Relaxed structures from a DFT study of gaseous 1-C6H12; name: 1-hexene

They can include metastable forms and fragments. An ion may have rearranged or come apart. Learned potentials proposed many of the starting structures.

The neutral form of the molecule with SMILES C=CCCCC (6 C and 12 H atoms, singlet), relaxed in ωB97X-D3(BJ):
18
pbc="F F F"
C -2.636 0.394 0.907
C -1.672 1.009 0.22
C -0.983 0.461 -1.001
C 0.534 0.311 -0.818
C 0.926 -0.717 0.244
C 2.438 -0.857 0.41
H -3.092 0.85 1.791
H -3.008 -0.593 0.606
H -1.325 1.996 0.561
H -1.426 -0.513 -1.268
H -1.173 1.14 -1.851
H 0.969 1.293 -0.555
H 0.987 0.028 -1.785
H 0.488 -1.695 -0.024
H 0.467 -0.437 1.208
H 2.916 -1.168 -0.533
H 2.894 0.101 0.711
H 2.693 -1.604 1.178

The cation of the molecule with SMILES C=CCCCC (6 C and 12 H atoms, charge +1, doublet), relaxed in ωB97X-D3(BJ):
18
pbc="F F F"
C 2.923 0.545 -0.648
C 2.102 -0.544 -0.309
C 1.045 -0.466 0.674
C -0.231 -0.11 -0.237
C -1.465 -0.03 0.675
C -2.707 0.315 -0.147
H 2.724 1.545 -0.244
H 3.793 0.412 -1.301
H 2.227 -1.48 -0.871
H 0.836 -1.431 1.157
H 1.175 0.339 1.411
H -0.361 -0.889 -1.004
H -0.067 0.85 -0.749
H -1.297 0.731 1.454
H -1.6 -0.995 1.19
H -3.586 0.367 0.513
H -2.909 -0.449 -0.915
H -2.604 1.29 -0.647

The neutral form of the molecule with SMILES C=C[CH]CCC (6 C and 11 H atoms, doublet), relaxed in ωB97X-D3(BJ):
17
pbc="F F F"
C 2.797 0.673 0.922
C 1.76 -0.161 0.533
C 0.884 0.093 -0.517
C -0.246 -0.804 -0.925
C -1.625 -0.131 -0.814
C -1.999 0.242 0.619
H 3.451 0.417 1.758
H 2.987 1.615 0.397
H 1.613 -1.094 1.094
H 1.011 1.025 -1.085
H -0.096 -1.126 -1.972
H -0.232 -1.72 -0.309
H -1.636 0.773 -1.449
H -2.387 -0.809 -1.236
H -1.267 0.942 1.053
H -2.024 -0.652 1.265
H -2.992 0.716 0.665

The cation of the molecule with SMILES C=C[CH]CCC (6 C and 11 H atoms, charge +1, singlet), relaxed in ωB97X-D3(BJ):
17
pbc="F F F"
C 2.88 0.632 0.797
C 1.913 -0.293 0.52
C 0.839 0.078 -0.309
C -0.247 -0.794 -0.737
C -1.624 -0.108 -0.83
C -2.161 0.289 0.543
H 3.733 0.394 1.443
H 2.834 1.647 0.383
H 1.957 -1.304 0.937
H 0.833 1.108 -0.699
H 0.083 -1.064 -1.771
H -0.264 -1.733 -0.162
H -1.548 0.772 -1.491
H -2.312 -0.809 -1.326
H -1.508 1.028 1.04
H -2.251 -0.585 1.208
H -3.159 0.743 0.453

The anion of the molecule with SMILES C=C[CH]CCC (6 C and 11 H atoms, charge -1, singlet), relaxed in ωB97X-D3(BJ):
17
pbc="F F F"
C 1.301 0.401 2.133
C 1.797 0.273 0.831
C 1.253 -0.343 -0.297
C -0.072 -1.054 -0.242
C -1.313 -0.134 -0.227
C -1.492 0.646 -1.529
H 0.323 0.003 2.43
H 1.902 0.88 2.915
H 2.791 0.728 0.669
H 1.82 -0.343 -1.235
H -0.122 -1.687 0.672
H -0.175 -1.749 -1.102
H -2.226 -0.73 -0.023
H -1.2 0.577 0.61
H -0.583 1.234 -1.734
H -1.649 -0.038 -2.384
H -2.354 1.336 -1.487

The neutral form of the molecule with SMILES C=CC[CH]CC (6 C and 11 H atoms, doublet), relaxed in ωB97X-D3(BJ):
17
pbc="F F F"
C 2.174 0.103 1.009
C 1.662 -0.467 -0.083
C 0.826 0.241 -1.121
C -0.557 -0.326 -1.26
C -1.385 -0.659 -0.058
C -1.751 0.574 0.788
H 2.017 1.167 1.223
H 2.772 -0.466 1.727
H 1.835 -1.537 -0.26
H 0.779 1.32 -0.861
H 1.339 0.192 -2.098
H -1.04 -0.272 -2.242
H -2.307 -1.175 -0.373
H -0.834 -1.366 0.59
H -2.312 1.313 0.192
H -0.845 1.068 1.174
H -2.372 0.29 1.652

The cation of the molecule with SMILES C=CC[CH]CC (6 C and 11 H atoms, charge +1, singlet), relaxed in ωB97X-D3(BJ):
17
pbc="F F F"
C -1.32 0.887 -1.444
C -1.369 0.396 -0.18
C -1.431 -1.118 0.126
C -0.049 -0.793 -0.132
C 0.962 -0.443 0.908
C 1.951 0.644 0.489
H -1.284 0.228 -2.32
H -1.322 1.967 -1.631
H -1.375 1.075 0.677
H -1.726 -1.29 1.166
H -1.97 -1.712 -0.618
H 0.341 -1 -1.135
H 1.501 -1.399 1.067
H 0.467 -0.21 1.864
H 1.442 1.611 0.35
H 2.461 0.381 -0.451
H 2.719 0.777 1.263

The anion of the molecule with SMILES C=CC[CH]CC (6 C and 11 H atoms, charge -1, singlet), relaxed in ωB97X-D3(BJ):
17
pbc="F F F"
C 1.643 -0.917 -1.96
C 1.134 0.28 -1.628
C 1.14 0.907 -0.258
C -0.264 1 0.318
C -0.723 -0.333 0.875
C -2.133 -0.292 1.471
H 2.152 -1.54 -1.214
H 1.545 -1.328 -2.973
H 0.59 0.859 -2.388
H 1.878 0.328 0.371
H 1.559 1.927 -0.364
H -0.277 1.764 1.125
H -0.036 -0.753 1.67
H -0.71 -1.104 0.077
H -2.441 -1.264 1.904
H -2.864 0.002 0.699
H -2.192 0.465 2.275

The neutral form of the molecule with SMILES [CH2]CCC=C (5 C and 9 H atoms, doublet), relaxed in ωB97X-D3(BJ):
14
pbc="F F F"
C 1.66 -0.818 -0.403
C 1.129 -0.177 0.834
C -0.404 -0.06 0.864
C -0.942 0.821 -0.231
C -1.792 0.434 -1.184
H 1.076 -0.812 -1.328
H 2.692 -1.179 -0.444
H 1.564 0.839 0.952
H 1.474 -0.733 1.726
H -0.708 0.357 1.84
H -0.856 -1.063 0.788
H -0.579 1.859 -0.233
H -2.171 -0.594 -1.225
H -2.143 1.127 -1.956

The cation of the molecule with SMILES [CH2]CCC=C (5 C and 9 H atoms, charge +1, singlet), relaxed in ωB97X-D3(BJ):
14
pbc="F F F"
C -1.408 0.654 0.59
C -0.741 -0.442 -0.168
C 0.072 -0.257 -1.331
C 1.035 -0.673 -0.169
C 1.621 0.223 0.659
H -2.454 0.649 0.232
H -0.993 1.648 0.376
H -1.437 0.463 1.671
H -1.075 -1.463 0.058
H 0.222 0.764 -1.697
H 0.082 -1.035 -2.101
H 1.334 -1.725 -0.145
H 1.32 1.276 0.686
H 2.424 -0.083 1.339

The anion of the molecule with SMILES [CH2]CCC=C (5 C and 9 H atoms, charge -1, singlet), relaxed in ωB97X-D3(BJ):
14
pbc="F F F"
C -1.268 -1.661 0.153
C -1.304 -0.186 -0.236
C 0.034 0.341 -0.813
C 1.165 0.198 0.159
C 1.977 1.177 0.582
H -2.3 -2.068 0.212
H -0.808 -1.801 1.157
H -1.587 0.542 0.573
H -2.063 -0.036 -1.031
H 0.266 -0.281 -1.696
H -0.046 1.399 -1.134
H 1.291 -0.822 0.547
H 1.87 2.207 0.216
H 2.774 0.991 1.311
